Relaxed structures: P-3m1 SrMg2Bi2(0001) on P63/mmc MoSe2(0001)

4 cells of SrMg2Bi2(0001) on 9 of MoSe2(0001), with [1-210] along [11-20]; the film is strained by +3.5% and +3.5% in the plane and −2.1% along its normal. The learned potential PET-MAD placed the film on the substrate, for up to three pairs of terminations. DFT then relaxed up to 6 Å on each side of the interface, with the rest of the substrate held and the rest of the film rigid, and the same atoms of each slab alone.

The strained slab of P-3m1 SrMg2Bi2(0001) alone (24 Bi, 24 Mg and 12 Sr atoms), relaxed in r2SCAN+rVV10:
60
Lattice="9.9299 0 0 -4.9649 8.5995 0 0 0 34.56" pbc="T T F"
Mg 0.779 1.411 6.912
Mg 5.744 1.411 6.913
Mg -1.704 5.711 6.912
Mg 3.263 5.711 6.913
Bi 3.263 2.844 7.413
Bi 8.227 2.844 7.413
Bi 0.78 7.144 7.412
Bi 5.745 7.144 7.413
Sr 0.779 4.277 9.523
Sr 5.745 4.277 9.523
Sr -1.703 8.577 9.523
Sr 3.262 8.577 9.523
Bi 0.779 1.41 11.474
Bi 5.744 1.41 11.474
Bi -1.703 5.71 11.474
Bi 3.262 5.71 11.474
Mg 3.263 2.844 12.38
Mg 8.227 2.844 12.38
Mg 0.78 7.143 12.38
Mg 5.745 7.143 12.38
Mg 0.78 1.41 14.404
Mg 5.745 1.41 14.404
Mg -1.702 5.71 14.404
Mg 3.262 5.71 14.404
Bi 3.261 2.843 15.313
Bi 8.226 2.843 15.313
Bi 0.779 7.143 15.313
Bi 5.744 7.143 15.313
Sr 0.78 4.276 17.279
Sr 5.745 4.276 17.279
Sr -1.703 8.576 17.279
Sr 3.262 8.576 17.279
Bi 0.779 1.41 19.243
Bi 5.744 1.41 19.243
Bi -1.703 5.71 19.243
Bi 3.262 5.71 19.243
Mg 3.263 2.844 20.149
Mg 8.227 2.844 20.149
Mg 0.78 7.143 20.149
Mg 5.745 7.143 20.149
Mg 0.78 1.41 22.173
Mg 5.745 1.41 22.173
Mg -1.702 5.71 22.173
Mg 3.262 5.71 22.173
Bi 3.261 2.843 23.082
Bi 8.226 2.843 23.082
Bi 0.779 7.143 23.082
Bi 5.744 7.143 23.082
Sr 0.779 4.282 25.065
Sr 5.744 4.282 25.065
Sr -1.703 8.581 25.065
Sr 3.262 8.581 25.065
Bi 0.777 1.411 27.137
Bi 5.742 1.411 27.137
Bi -1.706 5.711 27.137
Bi 3.259 5.711 27.137
Mg 3.258 2.842 27.613
Mg 8.223 2.842 27.613
Mg 0.776 7.142 27.613
Mg 5.741 7.142 27.613
